Relaxed crystal structures

Hf2Ta2C3 (C2/m), relaxed in PBEsol:
{"group": "C2/m", "cell": {"a": 10.73, "b": 3.206, "c": 5.455, "beta": 103.34}, "sites": [["Hf", "4i", 0.3793, 0, 0.1361], ["Ta", "4i", 0.1374, 0, 0.358], ["C", "2a", 0, 0, 0], ["C", "4i", 0.2508, 0, 0.748]]}
